Relaxed point defects in MgFe2P2O9 (Pnma)

Each is one defect in a periodic cell, named by the atoms that it adds and removes. Nearby atoms may have rearranged, and its site needn't be the most stable one. Unless it was free, the lattice is the bulk crystal's, which may come from another functional.

One O vacancy (Fe16Mg8O71P16, net moment 2 μB), relaxed in r2SCAN+U:
111
Lattice="0 6.2468 -7.2418 0 -6.2468 -7.2418 -14.0795 0 -14.4837" pbc="T T T"
O -14.016 -1.581 -25.526
Fe -12.274 1.559 -24.665
P -13.064 -1.586 -24.364
O -12.121 -0.367 -24.381
O -10.755 1.586 -23.254
O -13.826 -1.639 -23.033
O -13.531 4.733 -22.862
O -13.27 -4.73 -22.581
O -10.311 -1.54 -22.191
O -12.146 -2.865 -21.069
P -11.332 -1.547 -21.036
O -12.155 -0.228 -21.037
O -9.106 0.385 -20.76
Fe -8.679 -1.564 -20.682
P -8.131 1.566 -20.734
O -12.19 3.363 -20.727
P -11.372 4.694 -20.685
Mg -10.939 1.59 -20.586
O -10.515 -1.57 -19.714
O -7.366 1.576 -19.384
O -10.502 4.714 -19.401
O -7.881 -1.59 -18.964
O -5.219 -0.261 -19.031
O -10.654 -4.689 -18.465
O -10.793 1.569 -18.512
Fe -7.027 -3.113 -18.067
Fe -7.008 -0.007 -18.098
Fe -7.048 3.118 -18.059
Mg -10.15 -1.55 -17.73
O -8.97 0.243 -17.402
O -12.081 -2.75 -17.287
O -12.033 -0.394 -17.31
P -9.785 1.555 -17.341
O -8.967 2.867 -17.349
Mg -10.232 4.686 -17.256
P -9.746 -4.665 -17.179
O -8.937 -3.351 -17.21
O -12.053 3.506 -17.181
P -13.022 -1.549 -17.075
O -6.388 1.52 -17.092
Fe -12.456 1.545 -17.028
O -6.547 -1.562 -16.839
O -10.626 1.539 -16.047
O -1.818 0.273 -15.459
Fe -5.332 1.524 -15.511
P -5.961 -1.571 -15.391
O -5.019 3.495 -15.381
O -4.963 -0.42 -15.26
O -5.066 -2.784 -15.186
Mg -2.958 -1.425 -14.726
O -7.147 -4.712 -14.62
O -10.396 -1.535 -14.623
O -7.129 -1.514 -14.449
Fe -0.005 0.02 -14.424
O -6.923 1.551 -14.425
O -3.657 1.543 -14.337
O -6.971 4.687 -14.26
Mg -10.937 1.516 -14.054
O -9.042 2.759 -13.69
O -1.028 -1.33 -13.553
O -9.081 0.412 -13.647
O -9.104 -3.502 -13.52
O -12.226 -0.246 -13.491
P -8.093 1.571 -13.493
Fe -8.73 -1.535 -13.402
O -0.447 1.548 -13.086
O -3.526 -1.547 -12.814
O -7.539 1.565 -12.039
O -1.96 -3.512 -11.83
O -7.729 -1.53 -11.782
Fe -1.689 -1.548 -11.791
P -4.365 4.68 -11.816
Mg -3.811 -4.727 -11.691
P -1.122 1.551 -11.69
O -5.192 3.359 -11.706
O -2.109 2.707 -11.551
O -5.163 -2.88 -11.51
P -4.326 -1.576 -11.502
O -2.069 0.369 -11.506
O -5.134 -0.253 -11.42
Mg -3.972 1.612 -11.111
Fe -7.062 0 -10.792
O -0.031 1.575 -10.618
O -3.385 4.734 -10.642
O -3.294 -1.627 -10.361
O -8.925 0.271 -9.923
O -6.233 1.598 -9.908
O -3.572 -4.705 -9.556
O -6.777 -1.573 -9.488
O -3.596 1.589 -9.157
P -2.688 -4.691 -8.286
O -1.86 -3.378 -8.215
P -5.987 -1.572 -8.152
Fe -5.417 1.561 -8.186
O -5.027 -0.384 -8.112
Mg -3.164 -1.613 -7.928
O -1.934 0.243 -7.884
P -2.749 1.562 -7.859
O -1.907 2.856 -7.825
Fe -0.046 -3.162 -7.239
Fe -0.089 -0.175 -7.073
Fe -0.051 3.283 -6.987
O -3.764 1.54 -6.694
O -0.783 -1.823 -6.176
O -0.187 1.537 -5.963
O -3.515 -1.598 -5.856
Fe -1.715 -1.601 -4.577
O -1.966 0.376 -4.599
P -0.985 1.55 -4.632
O -0.118 -1.541 -3.518
O -0.012 1.567 -3.486
